Relaxed structures from a DFT study of the CsCl-type NiAl(110) / L12 Al3Sc(111) junction

They can include metastable forms and reference structures, such as a clean host or a free molecule. Learned potentials proposed many of the starting structures, and made any amorphous part.

The stack (Al110Ni50Sc20), relaxed in r2SCAN under constraints:
180
Lattice="5.7534 0 0 0 20.135 0 0 0 33" pbc="T T F"
Al 1.438 0 6.5
Al 4.315 0 6.5
Ni 0 2.014 6.5
Ni 2.877 2.014 6.5
Al 1.438 4.027 6.5
Al 4.315 4.027 6.5
Ni 0 6.041 6.5
Ni 2.877 6.041 6.5
Al 1.438 8.054 6.5
Al 4.315 8.054 6.5
Ni 0 10.068 6.5
Ni 2.877 10.068 6.5
Al 1.438 12.081 6.5
Al 4.315 12.081 6.5
Ni 0 14.095 6.5
Ni 2.877 14.095 6.5
Al 1.438 16.108 6.5
Al 4.315 16.108 6.5
Ni 0 18.122 6.5
Ni 2.877 18.122 6.5
Ni 0 0 8.523
Ni 2.877 0 8.523
Al 1.438 2.014 8.523
Al 4.315 2.014 8.523
Ni 0 4.027 8.523
Ni 2.877 4.027 8.523
Al 1.438 6.041 8.523
Al 4.315 6.041 8.523
Ni 0 8.054 8.523
Ni 2.877 8.054 8.523
Al 1.438 10.068 8.523
Al 4.315 10.068 8.523
Ni 0 12.081 8.523
Ni 2.877 12.081 8.523
Al 1.438 14.095 8.523
Al 4.315 14.095 8.523
Ni 0 16.108 8.523
Ni 2.877 16.108 8.523
Al 1.438 18.122 8.523
Al 4.315 18.122 8.523
Ni 2.877 2.026 10.433
Ni 0 2.008 10.453
Al 1.447 4.051 10.496
Al 4.306 4.051 10.496
Ni 0 14.102 10.549
Ni 2.877 14.089 10.531
Al 1.457 20.111 10.504
Al 4.297 20.111 10.504
Ni 0 6.037 10.578
Ni 2.877 6.058 10.574
Al 1.436 8.06 10.571
Al 4.318 8.061 10.571
Ni 0 10.072 10.58
Ni 2.877 10.073 10.57
Al 1.434 12.079 10.558
Al 4.321 12.079 10.558
Al 1.438 16.11 10.558
Al 4.316 16.111 10.559
Ni 0.001 18.131 10.576
Ni 2.877 18.101 10.593
Ni 5.752 0.006 12.441
Al 1.482 2.006 12.373
Al 4.27 2.007 12.373
Ni 0 4.018 12.441
Ni 2.876 4.055 12.514
Al 1.405 6.03 12.642
Al 4.348 6.03 12.642
Ni 2.877 8.001 12.599
Ni 0.001 8.106 12.609
Ni 0.001 12.066 12.604
Ni 2.878 12.1 12.554
Al 1.447 14.11 12.591
Al 4.309 14.11 12.591
Ni 0.001 16.082 12.584
Ni 2.877 16.157 12.589
Al 1.409 18.139 12.65
Ni 2.877 20.094 12.56
Al 1.472 10.059 12.664
Al 4.283 10.059 12.664
Al 4.344 18.138 12.65
Ni 5.752 2.009 14.15
Ni 2.876 2.007 14.364
Al 1.411 3.885 14.441
Al 4.341 3.886 14.442
Al 1.401 0.127 14.479
Al 4.351 0.127 14.48
Al 1.421 7.961 14.616
Al 4.335 7.961 14.616
Al 1.465 12.116 14.57
Al 4.292 12.116 14.57
Ni 2.878 14.251 14.646
Al 1.408 16.204 14.594
Al 4.348 16.203 14.593
Ni 2.875 5.838 14.685
Ni 0.002 10.09 14.712
Ni 0.002 14.072 14.663
Ni 2.877 18.302 14.759
Ni 2.879 10.048 15
Ni 0.001 5.82 15.063
Ni 5.752 18.282 15.078
Sc 0.005 1.956 16.714
Al 1.438 14.359 16.716
Al 4.32 14.359 16.717
Al 2.882 1.879 16.763
Al 1.431 4.645 16.93
Al 4.333 4.643 16.933
Al 1.385 9.52 16.865
Al 4.375 9.522 16.864
Al 2.879 11.902 16.926
Al 1.461 19.353 16.924
Al 4.298 19.356 16.925
Al 0.005 7.103 17.033
Sc 2.883 7.089 17.015
Al 0.004 16.796 16.998
Sc 2.88 16.845 17.013
Sc 0.004 11.951 17.055
Al 1.431 1.043 19.163
Al 4.327 1.044 19.163
Al 0.003 3.586 19.221
Sc 2.88 3.585 19.218
Sc 2.877 13.634 19.245
Al 1.436 6.145 19.316
Al 4.322 6.145 19.318
Al 2.878 8.647 19.348
Sc 0.001 8.676 19.328
Al 1.444 11.145 19.335
Al 4.31 11.144 19.333
Al 0 13.639 19.296
Al 1.446 16.114 19.324
Al 4.31 16.115 19.325
Sc 0.002 18.623 19.32
Al 2.878 18.646 19.275
Al 0 0.232 21.63
Sc 2.877 0.218 21.583
Al 1.438 2.728 21.619
Al 4.318 2.727 21.618
Sc 0 5.245 21.636
Al 2.877 5.244 21.648
Sc 0 15.315 21.64
Al 1.441 7.773 21.68
Al 4.314 7.773 21.681
Al 0 10.301 21.687
Sc 2.876 10.293 21.66
Al 1.439 12.807 21.666
Al 4.316 12.807 21.665
Al 2.877 15.304 21.676
Al 1.442 17.83 21.67
Al 4.313 17.831 21.67
Al 2.875 1.893 24.03
Sc 5.752 1.893 24.03
Al 1.437 4.41 24.03
Al 4.314 4.41 24.03
Sc 2.875 6.927 24.03
Al 5.752 6.927 24.03
Al 1.437 9.444 24.03
Al 4.314 9.444 24.03
Al 2.875 11.961 24.03
Sc 5.752 11.961 24.03
Al 1.437 14.478 24.03
Al 4.314 14.478 24.03
Sc 2.875 16.995 24.03
Al 5.752 16.995 24.03
Al 1.437 19.512 24.03
Al 4.314 19.512 24.03
Al 1.437 1.054 26.389
Al 4.314 1.054 26.389
Sc 2.875 3.571 26.389
Al 5.752 3.571 26.389
Al 1.437 6.088 26.389
Al 4.314 6.088 26.389
Al 2.875 8.605 26.389
Sc 5.752 8.605 26.389
Al 1.437 11.122 26.389
Al 4.314 11.122 26.389
Sc 2.875 13.638 26.389
Al 5.752 13.638 26.389
Al 1.437 16.155 26.389
Al 4.314 16.155 26.389
Al 2.875 18.672 26.389
Sc 5.752 18.672 26.389

The stack (Al110Ni50Sc20), relaxed in r2SCAN under constraints:
180
Lattice="5.7534 0 0 0 20.135 0 0 0 33" pbc="T T F"
Al 1.438 0 6.5
Al 4.315 0 6.5
Ni 0 2.014 6.5
Ni 2.877 2.014 6.5
Al 1.438 4.027 6.5
Al 4.315 4.027 6.5
Ni 0 6.041 6.5
Ni 2.877 6.041 6.5
Al 1.438 8.054 6.5
Al 4.315 8.054 6.5
Ni 0 10.068 6.5
Ni 2.877 10.068 6.5
Al 1.438 12.081 6.5
Al 4.315 12.081 6.5
Ni 0 14.095 6.5
Ni 2.877 14.095 6.5
Al 1.438 16.108 6.5
Al 4.315 16.108 6.5
Ni 0 18.122 6.5
Ni 2.877 18.122 6.5
Ni 0 0 8.523
Ni 2.877 0 8.523
Al 1.438 2.014 8.523
Al 4.315 2.014 8.523
Ni 0 4.027 8.523
Ni 2.877 4.027 8.523
Al 1.438 6.041 8.523
Al 4.315 6.041 8.523
Ni 0 8.054 8.523
Ni 2.877 8.054 8.523
Al 1.438 10.068 8.523
Al 4.315 10.068 8.523
Ni 0 12.081 8.523
Ni 2.877 12.081 8.523
Al 1.438 14.095 8.523
Al 4.315 14.095 8.523
Ni 0 16.108 8.523
Ni 2.877 16.108 8.523
Al 1.438 18.122 8.523
Al 4.315 18.122 8.523
Al 1.441 0.003 10.536
Al 4.337 0.003 10.546
Al 1.481 4.027 10.536
Al 4.368 4.028 10.536
Ni 0.041 6.048 10.535
Ni 2.919 6.037 10.523
Al 1.458 8.058 10.534
Al 4.343 8.059 10.541
Ni 0 10.08 10.546
Al 1.414 12.077 10.532
Al 4.279 12.078 10.529
Ni 2.831 14.099 10.527
Ni 5.72 14.091 10.51
Al 1.398 16.113 10.525
Al 4.276 16.111 10.526
Ni 0.028 2.022 10.561
Ni 2.917 2.019 10.552
Ni 2.871 10.06 10.564
Ni 2.862 18.125 10.553
Ni 5.739 18.113 10.556
Ni 2.985 4.052 12.518
Ni 2.922 8.077 12.536
Ni 5.677 12.074 12.527
Al 1.326 14.093 12.54
Al 4.222 14.098 12.511
Ni 2.773 16.108 12.531
Ni 5.659 16.128 12.532
Ni 2.891 20.106 12.511
Ni 0.046 0.045 12.578
Al 1.542 2.014 12.609
Al 4.358 2.018 12.64
Ni 0.113 4.008 12.565
Al 1.53 6.048 12.562
Al 4.41 6.045 12.564
Ni 0.071 8.044 12.561
Al 1.405 10.08 12.607
Al 4.309 10.07 12.595
Ni 2.803 12.076 12.565
Al 1.374 18.119 12.606
Al 4.274 18.125 12.601
Al 1.665 4.033 14.515
Al 4.494 4.071 14.543
Al 4.449 8.038 14.502
Al 1.281 12.136 14.546
Al 4.195 12.115 14.525
Ni 2.723 14.1 14.519
Al 1.251 16.034 14.54
Al 4.136 16.092 14.504
Al 4.382 20.126 14.515
Ni 3.03 6.123 14.616
Al 1.551 8.077 14.559
Ni 2.817 10.148 14.646
Ni 5.51 14.128 14.557
Al 1.536 20.119 14.552
Ni 0.174 2.046 14.675
Ni 0.22 5.971 14.66
Ni 5.68 10.063 14.737
Ni 2.726 18.005 14.665
Ni 5.621 18.06 14.746
Ni 3.118 2.065 15.029
Al 1.776 6.317 16.73
Al 4.661 6.267 16.695
Al 3.795 13.951 16.694
Al 4.793 1.377 16.835
Al 1.826 1.342 16.878
Al 3.257 3.793 16.918
Al 0.506 8.862 16.89
Al 2.253 11.4 16.878
Al 5.144 11.353 16.874
Sc 0.897 13.935 16.922
Al 2.337 16.454 16.873
Al 5.26 16.5 16.893
Al 0.677 18.945 16.867
Sc 0.388 3.829 17.014
Sc 3.385 8.842 16.954
Sc 3.546 18.975 16.968
Sc 3.369 5.508 19.219
Al 4.878 8.003 19.234
Al 5.044 13.058 19.211
Sc 3.64 15.564 19.229
Al 2.087 18.082 19.249
Sc 0.557 0.48 19.259
Al 3.442 0.478 19.291
Al 1.934 2.995 19.296
Al 4.807 2.988 19.299
Al 0.497 5.511 19.263
Al 1.999 8.011 19.271
Sc 0.668 10.538 19.276
Al 3.547 10.533 19.263
Al 2.174 13.063 19.263
Al 0.758 15.572 19.266
Al 4.974 18.099 19.283
Al 0.565 2.148 21.646
Sc 3.437 2.144 21.625
Al 1.997 4.667 21.63
Al 4.874 4.667 21.639
Sc 0.582 7.182 21.601
Al 3.458 7.177 21.63
Al 2.064 9.695 21.643
Al 4.935 9.691 21.633
Al 0.666 12.227 21.63
Sc 3.547 12.215 21.596
Al 2.112 14.731 21.64
Al 4.993 14.725 21.623
Sc 0.642 17.244 21.612
Al 3.522 17.244 21.629
Al 2.041 19.758 21.639
Al 4.918 19.763 21.645
Al 2.049 1.303 24.007
Al 4.926 1.303 24.007
Sc 0.611 3.82 24.007
Al 3.487 3.82 24.007
Al 2.049 6.337 24.007
Al 4.926 6.337 24.007
Al 0.611 8.854 24.007
Sc 3.487 8.854 24.007
Al 2.049 11.371 24.007
Al 4.926 11.371 24.007
Sc 0.611 13.888 24.007
Al 3.487 13.888 24.007
Al 2.049 16.405 24.007
Al 4.926 16.405 24.007
Al 0.611 18.922 24.007
Sc 3.487 18.922 24.007
Sc 0.611 0.464 26.366
Al 3.487 0.464 26.366
Al 2.049 2.981 26.366
Al 4.926 2.981 26.366
Al 0.611 5.498 26.366
Sc 3.487 5.498 26.366
Al 2.049 8.015 26.366
Al 4.926 8.015 26.366
Sc 0.611 10.532 26.366
Al 3.487 10.532 26.366
Al 2.049 13.048 26.366
Al 4.926 13.048 26.366
Al 0.611 15.565 26.366
Sc 3.487 15.565 26.366
Al 2.049 18.082 26.366
Al 4.926 18.082 26.366

The stack (Al110Ni50Sc20), relaxed in r2SCAN under constraints:
180
Lattice="5.7534 0 0 0 20.135 0 0 0 33" pbc="T T F"
Al 1.438 0 6.5
Al 4.315 0 6.5
Ni 0 2.014 6.5
Ni 2.877 2.014 6.5
Al 1.438 4.027 6.5
Al 4.315 4.027 6.5
Ni 0 6.041 6.5
Ni 2.877 6.041 6.5
Al 1.438 8.054 6.5
Al 4.315 8.054 6.5
Ni 0 10.068 6.5
Ni 2.877 10.068 6.5
Al 1.438 12.081 6.5
Al 4.315 12.081 6.5
Ni 0 14.095 6.5
Ni 2.877 14.095 6.5
Al 1.438 16.108 6.5
Al 4.315 16.108 6.5
Ni 0 18.122 6.5
Ni 2.877 18.122 6.5
Ni 0 0 8.523
Ni 2.877 0 8.523
Al 1.438 2.014 8.523
Al 4.315 2.014 8.523
Ni 0 4.027 8.523
Ni 2.877 4.027 8.523
Al 1.438 6.041 8.523
Al 4.315 6.041 8.523
Ni 0 8.054 8.523
Ni 2.877 8.054 8.523
Al 1.438 10.068 8.523
Al 4.315 10.068 8.523
Ni 0 12.081 8.523
Ni 2.877 12.081 8.523
Al 1.438 14.095 8.523
Al 4.315 14.095 8.523
Ni 0 16.108 8.523
Ni 2.877 16.108 8.523
Al 1.438 18.122 8.523
Al 4.315 18.122 8.523
Ni 2.878 6.057 10.433
Al 1.458 4.006 10.505
Al 4.297 4.005 10.505
Ni 0 6.037 10.454
Al 1.448 8.08 10.496
Al 4.308 8.08 10.497
Ni 2.876 18.119 10.532
Ni 5.753 18.131 10.549
Al 1.436 0.005 10.559
Al 4.316 0.005 10.559
Ni 0.001 2.026 10.578
Ni 2.876 1.994 10.594
Ni 0.001 10.067 10.58
Ni 2.877 10.087 10.573
Al 1.436 12.09 10.572
Al 4.318 12.09 10.572
Ni 0 14.101 10.581
Ni 2.876 14.102 10.571
Al 1.433 16.108 10.559
Al 4.319 16.108 10.559
Ni 0.001 4.037 12.442
Al 1.485 6.036 12.375
Al 4.273 6.037 12.375
Ni 0.005 8.048 12.44
Ni 2.878 8.086 12.516
Ni 2.876 0.048 12.588
Ni 2.878 3.988 12.563
Al 1.407 10.061 12.644
Al 4.349 10.061 12.641
Ni 2.877 12.031 12.602
Ni 5.752 12.136 12.609
Ni 2.875 16.13 12.556
Ni 5.752 16.095 12.607
Al 1.444 18.139 12.591
Al 4.307 18.139 12.592
Ni 5.752 20.113 12.587
Al 1.409 2.034 12.653
Al 4.342 2.033 12.65
Al 1.47 14.089 12.666
Al 4.281 14.089 12.665
Ni 0.003 6.041 14.153
Ni 2.88 6.04 14.368
Al 1.417 7.919 14.447
Al 4.348 7.919 14.439
Al 1.403 4.159 14.483
Al 4.355 4.158 14.479
Al 1.406 0.1 14.596
Al 4.343 0.101 14.596
Al 1.417 11.991 14.618
Al 4.332 11.991 14.62
Al 1.46 16.147 14.574
Al 4.288 16.146 14.574
Ni 2.874 18.282 14.643
Ni 2.885 9.872 14.686
Ni 5.75 14.121 14.713
Ni 5.75 18.104 14.664
Ni 2.88 2.202 14.767
Ni 2.872 14.077 15
Ni 0.004 2.179 15.081
Ni 0.008 9.85 15.077
Sc 5.745 5.991 16.718
Al 1.432 18.392 16.716
Al 4.312 18.393 16.717
Al 2.868 5.911 16.767
Al 1.45 3.255 16.93
Al 4.288 3.256 16.926
Al 1.407 8.678 16.94
Al 4.307 8.675 16.927
Al 1.375 13.555 16.866
Al 4.366 13.556 16.866
Al 2.872 15.936 16.929
Sc 2.871 0.745 17.018
Al 5.748 0.695 17.002
Sc 2.868 11.123 17.02
Al 5.744 11.138 17.039
Sc 5.75 15.985 17.06
Al 1.418 5.078 19.166
Al 4.314 5.08 19.166
Sc 2.865 7.62 19.221
Al 5.742 7.621 19.224
Sc 2.868 17.671 19.247
Al 1.436 0.016 19.329
Al 4.299 0.017 19.33
Al 2.867 2.547 19.278
Sc 5.744 2.525 19.323
Al 1.424 10.181 19.322
Al 4.309 10.179 19.319
Sc 5.743 12.712 19.331
Al 1.434 15.18 19.339
Al 4.301 15.181 19.337
Al 5.744 17.675 19.299
Al 2.867 12.683 19.351
Sc 2.864 4.255 21.585
Al 5.741 4.268 21.632
Al 1.424 6.764 21.621
Al 4.304 6.764 21.621
Sc 5.74 9.281 21.638
Sc 5.742 19.351 21.642
Al 1.43 1.732 21.672
Al 4.301 1.732 21.673
Al 2.864 9.28 21.651
Al 1.428 11.81 21.683
Al 4.301 11.809 21.683
Sc 2.865 14.33 21.663
Al 5.742 14.338 21.69
Al 1.427 16.843 21.668
Al 4.305 16.844 21.667
Al 2.865 19.341 21.679
Sc 2.862 0.897 24.031
Al 5.739 0.897 24.031
Al 1.424 3.414 24.031
Al 4.301 3.414 24.031
Al 2.862 5.931 24.031
Sc 5.739 5.931 24.031
Al 1.424 8.447 24.031
Al 4.301 8.447 24.031
Sc 2.862 10.964 24.031
Al 5.739 10.964 24.031
Al 1.424 13.481 24.031
Al 4.301 13.481 24.031
Al 2.862 15.998 24.031
Sc 5.739 15.998 24.031
Al 1.424 18.515 24.031
Al 4.301 18.515 24.031
Al 1.424 0.057 26.39
Al 4.301 0.057 26.39
Al 2.862 2.574 26.39
Sc 5.739 2.574 26.39
Al 1.424 5.091 26.39
Al 4.301 5.091 26.39
Sc 2.862 7.608 26.39
Al 5.739 7.608 26.39
Al 1.424 10.125 26.39
Al 4.301 10.125 26.39
Al 2.862 12.642 26.39
Sc 5.739 12.642 26.39
Al 1.424 15.159 26.39
Al 4.301 15.159 26.39
Sc 2.862 17.676 26.39
Al 5.739 17.676 26.39

The stack (Al110Ni50Sc20), relaxed in r2SCAN under constraints:
180
Lattice="5.7534 0 0 0 20.135 0 0 0 33" pbc="T T F"
Al 1.438 0 6.5
Al 4.315 0 6.5
Ni 0 2.014 6.5
Ni 2.877 2.014 6.5
Al 1.438 4.027 6.5
Al 4.315 4.027 6.5
Ni 0 6.041 6.5
Ni 2.877 6.041 6.5
Al 1.438 8.054 6.5
Al 4.315 8.054 6.5
Ni 0 10.068 6.5
Ni 2.877 10.068 6.5
Al 1.438 12.081 6.5
Al 4.315 12.081 6.5
Ni 0 14.095 6.5
Ni 2.877 14.095 6.5
Al 1.438 16.108 6.5
Al 4.315 16.108 6.5
Ni 0 18.122 6.5
Ni 2.877 18.122 6.5
Ni 0 0 8.523
Ni 2.877 0 8.523
Al 1.438 2.014 8.523
Al 4.315 2.014 8.523
Ni 0 4.027 8.523
Ni 2.877 4.027 8.523
Al 1.438 6.041 8.523
Al 4.315 6.041 8.523
Ni 0 8.054 8.523
Ni 2.877 8.054 8.523
Al 1.438 10.068 8.523
Al 4.315 10.068 8.523
Ni 0 12.081 8.523
Ni 2.877 12.081 8.523
Al 1.438 14.095 8.523
Al 4.315 14.095 8.523
Ni 0 16.108 8.523
Ni 2.877 16.108 8.523
Al 1.438 18.122 8.523
Al 4.315 18.122 8.523
Ni 2.877 2.025 10.434
Ni 0 2.009 10.453
Al 1.447 4.051 10.497
Al 4.306 4.051 10.497
Ni 0 14.104 10.549
Ni 2.877 14.09 10.53
Al 1.457 20.112 10.504
Al 4.296 20.112 10.504
Ni 0 6.038 10.579
Ni 2.877 6.059 10.573
Al 1.435 8.061 10.573
Al 4.318 8.062 10.572
Ni 0 10.073 10.581
Ni 2.877 10.073 10.574
Al 1.433 12.08 10.56
Al 4.321 12.079 10.56
Al 1.438 16.111 10.558
Al 4.316 16.112 10.559
Ni 0 18.133 10.578
Ni 2.877 18.101 10.593
Ni 5.752 0.009 12.439
Al 1.482 2.006 12.376
Al 4.271 2.007 12.375
Ni 0 4.018 12.442
Ni 2.876 4.056 12.516
Al 1.405 6.031 12.642
Al 4.349 6.03 12.643
Ni 2.877 7.999 12.6
Ni 0 8.108 12.612
Ni 0 12.066 12.609
Ni 2.877 12.103 12.555
Al 1.445 14.111 12.59
Al 4.309 14.11 12.59
Ni 0.001 16.084 12.583
Ni 2.877 16.158 12.591
Ni 2.877 20.094 12.563
Al 1.472 10.06 12.669
Al 4.282 10.06 12.668
Al 1.409 18.139 12.65
Al 4.344 18.139 12.651
Ni 5.753 2.006 14.154
Ni 2.876 2.003 14.368
Al 1.412 3.884 14.443
Al 4.341 3.885 14.443
Al 1.399 0.121 14.482
Al 4.353 0.122 14.483
Al 1.421 7.958 14.62
Al 4.333 7.957 14.621
Al 1.465 12.118 14.574
Al 4.289 12.118 14.574
Ni 2.877 14.256 14.637
Al 1.405 16.205 14.595
Al 4.349 16.205 14.594
Ni 2.875 5.839 14.678
Ni 0 10.086 14.718
Ni 0.001 14.072 14.661
Ni 2.877 18.296 14.761
Ni 2.877 10.053 15.021
Ni 0.001 5.812 15.075
Ni 5.752 18.283 15.104
Sc 0.002 1.944 16.719
Al 1.44 14.343 16.711
Al 4.314 14.343 16.712
Al 2.879 1.862 16.767
Al 1.426 4.629 16.937
Al 4.33 4.627 16.939
Al 1.382 9.504 16.876
Al 4.374 9.505 16.874
Al 2.878 11.885 16.933
Al 1.462 19.346 16.929
Al 4.291 19.348 16.929
Al 0.002 7.09 17.042
Sc 2.88 7.073 17.019
Al 0.002 16.776 17.004
Sc 2.878 16.833 17.017
Sc 0.002 11.937 17.059
Al 1.428 1.03 19.167
Al 4.324 1.031 19.167
Al 0 3.571 19.225
Sc 2.877 3.571 19.222
Sc 2.875 13.622 19.246
Al 1.434 6.131 19.321
Al 4.319 6.131 19.323
Sc 5.752 8.662 19.335
Al 1.442 11.132 19.34
Al 4.309 11.131 19.337
Al 5.752 13.626 19.3
Al 1.444 16.102 19.327
Al 4.307 16.103 19.329
Al 2.876 18.633 19.278
Sc 5.753 18.611 19.322
Al 2.876 8.632 19.354
Sc 2.875 0.206 21.585
Al 5.751 0.22 21.632
Al 1.435 2.716 21.622
Al 4.316 2.715 21.622
Sc 5.751 5.232 21.64
Sc 5.751 15.303 21.642
Al 2.875 5.231 21.651
Al 1.439 7.76 21.684
Al 4.311 7.76 21.685
Sc 2.874 10.281 21.664
Al 5.751 10.29 21.691
Al 1.436 12.795 21.669
Al 4.314 12.796 21.667
Al 2.875 15.292 21.678
Al 1.44 17.818 21.672
Al 4.31 17.819 21.673
Al 2.873 1.882 24.032
Sc 5.749 1.882 24.032
Al 1.434 4.399 24.032
Al 4.311 4.399 24.032
Sc 2.873 6.916 24.032
Al 5.749 6.916 24.032
Al 1.434 9.433 24.032
Al 4.311 9.433 24.032
Al 2.873 11.949 24.032
Sc 5.749 11.949 24.032
Al 1.434 14.466 24.032
Al 4.311 14.466 24.032
Sc 2.873 16.983 24.032
Al 5.749 16.983 24.032
Al 1.434 19.5 24.032
Al 4.311 19.5 24.032
Al 1.434 1.043 26.391
Al 4.311 1.043 26.391
Sc 2.873 3.559 26.391
Al 5.749 3.559 26.391
Al 1.434 6.076 26.391
Al 4.311 6.076 26.391
Al 2.873 8.593 26.391
Sc 5.749 8.593 26.391
Al 1.434 11.11 26.391
Al 4.311 11.11 26.391
Sc 2.873 13.627 26.391
Al 5.749 13.627 26.391
Al 1.434 16.144 26.391
Al 4.311 16.144 26.391
Al 2.873 18.661 26.391
Sc 5.749 18.661 26.391

The stack (Al109Ni49Sc20), relaxed in r2SCAN under constraints:
178
Lattice="5.7534 0 0 0 20.135 0 0 0 33" pbc="T T F"
Al 1.438 0 6.5
Al 4.315 0 6.5
Ni 0 2.014 6.5
Ni 2.877 2.014 6.5
Al 1.438 4.027 6.5
Al 4.315 4.027 6.5
Ni 0 6.041 6.5
Ni 2.877 6.041 6.5
Al 1.438 8.054 6.5
Al 4.315 8.054 6.5
Ni 0 10.068 6.5
Ni 2.877 10.068 6.5
Al 1.438 12.081 6.5
Al 4.315 12.081 6.5
Ni 0 14.095 6.5
Ni 2.877 14.095 6.5
Al 1.438 16.108 6.5
Al 4.315 16.108 6.5
Ni 0 18.122 6.5
Ni 2.877 18.122 6.5
Ni 0 0 8.523
Ni 2.877 0 8.523
Al 1.438 2.014 8.523
Al 4.315 2.014 8.523
Ni 0 4.027 8.523
Ni 2.877 4.027 8.523
Al 1.438 6.041 8.523
Al 4.315 6.041 8.523
Ni 0 8.054 8.523
Ni 2.877 8.054 8.523
Al 1.438 10.068 8.523
Al 4.315 10.068 8.523
Ni 0 12.081 8.523
Ni 2.877 12.081 8.523
Al 1.438 14.095 8.523
Al 4.315 14.095 8.523
Ni 0 16.108 8.523
Ni 2.877 16.108 8.523
Al 1.438 18.122 8.523
Al 4.315 18.122 8.523
Ni 2.891 2.017 10.488
Ni 5.738 2.014 10.47
Al 1.441 4.043 10.504
Al 4.315 4.036 10.511
Al 1.437 12.085 10.546
Al 4.32 12.085 10.546
Ni 0.002 14.106 10.538
Ni 2.877 14.101 10.522
Al 1.436 16.124 10.546
Al 4.319 16.124 10.547
Al 1.442 20.123 10.514
Al 4.305 20.122 10.516
Ni 0 6.036 10.574
Ni 2.88 6.038 10.578
Al 1.44 8.053 10.56
Al 4.318 8.054 10.561
Ni 0.002 10.072 10.568
Ni 2.879 10.073 10.55
Ni 2.88 18.119 10.579
Ni 5.747 18.135 10.573
Al 1.428 2.014 12.373
Ni 0.004 0.019 12.481
Ni 2.849 0.032 12.533
Al 4.318 1.946 12.462
Ni 2.893 4.001 12.506
Ni 5.747 4.013 12.483
Ni 2.88 12.113 12.532
Ni 2.882 16.2 12.546
Al 1.42 5.982 12.645
Al 4.344 5.984 12.645
Ni 2.88 7.985 12.572
Ni 0.006 8.09 12.58
Al 1.475 10.059 12.632
Al 4.285 10.057 12.633
Ni 0.003 12.083 12.57
Al 1.447 14.146 12.57
Al 4.311 14.143 12.57
Ni 5.752 16.141 12.566
Al 1.421 18.203 12.632
Al 4.324 18.242 12.669
Al 4.322 3.549 14.449
Al 1.454 3.638 14.419
Al 1.379 0.418 14.455
Al 1.465 12.144 14.524
Al 4.299 12.145 14.524
Al 1.422 16.298 14.543
Al 4.341 16.287 14.54
Ni 4.402 0.717 14.608
Al 1.429 7.913 14.567
Al 4.337 7.916 14.566
Ni 0.007 14.122 14.624
Ni 2.879 14.318 14.616
Ni 2.897 5.674 14.684
Ni 0.005 10.092 14.652
Ni 2.864 18.493 14.691
Ni 5.744 18.42 14.835
Ni 5.751 5.63 14.937
Ni 2.883 10.042 14.898
Al 2.921 1.93 16.389
Al 4.305 19.515 16.616
Sc 0.025 2.005 16.66
Al 1.435 14.447 16.659
Al 4.331 14.443 16.659
Al 1.473 4.629 16.793
Al 4.31 4.631 16.794
Al 1.389 9.535 16.769
Al 4.381 9.536 16.767
Al 2.884 11.941 16.85
Al 0.005 16.949 16.849
Al 1.456 19.446 16.769
Al 0.01 7.071 16.884
Sc 2.887 7.092 16.94
Sc 2.892 16.965 16.91
Sc 0.009 11.995 16.977
Al 4.318 1.091 19.041
Al 1.45 1.095 19.061
Al 0.013 3.614 19.106
Sc 2.889 3.602 19.1
Al 2.891 18.736 19.138
Al 1.448 6.158 19.212
Al 4.325 6.156 19.212
Sc 0.007 8.685 19.208
Al 2.884 8.68 19.239
Al 1.449 11.179 19.237
Al 4.318 11.179 19.235
Al 0.006 13.699 19.194
Sc 2.883 13.696 19.15
Al 1.442 16.188 19.194
Al 4.326 16.189 19.195
Sc 0.003 18.713 19.163
Al 0.008 0.281 21.505
Sc 2.884 0.27 21.472
Al 1.45 2.773 21.512
Al 4.323 2.771 21.507
Sc 0.008 5.279 21.519
Al 2.885 5.279 21.538
Sc 0.006 15.372 21.521
Al 1.445 17.892 21.542
Al 4.323 17.891 21.544
Al 1.447 7.809 21.564
Al 4.321 7.809 21.566
Al 0.006 10.337 21.573
Sc 2.882 10.334 21.55
Al 1.446 12.858 21.556
Al 4.32 12.858 21.556
Al 2.883 15.364 21.555
Sc 0.004 1.94 23.914
Al 2.881 1.94 23.914
Al 1.443 4.457 23.914
Al 4.319 4.457 23.914
Al 0.004 6.974 23.914
Sc 2.881 6.974 23.914
Al 1.443 9.491 23.914
Al 4.319 9.491 23.914
Sc 0.004 12.008 23.914
Al 2.881 12.008 23.914
Al 1.443 14.525 23.914
Al 4.319 14.525 23.914
Al 0.004 17.042 23.914
Sc 2.881 17.042 23.914
Al 1.443 19.559 23.914
Al 4.319 19.559 23.914
Al 1.443 1.101 26.273
Al 4.319 1.101 26.273
Al 0.004 3.618 26.273
Sc 2.881 3.618 26.273
Al 1.443 6.135 26.273
Al 4.319 6.135 26.273
Sc 0.004 8.652 26.273
Al 2.881 8.652 26.273
Al 1.443 11.169 26.273
Al 4.319 11.169 26.273
Al 0.004 13.685 26.273
Sc 2.881 13.685 26.273
Al 1.443 16.202 26.273
Al 4.319 16.202 26.273
Sc 0.004 18.719 26.273
Al 2.881 18.719 26.273
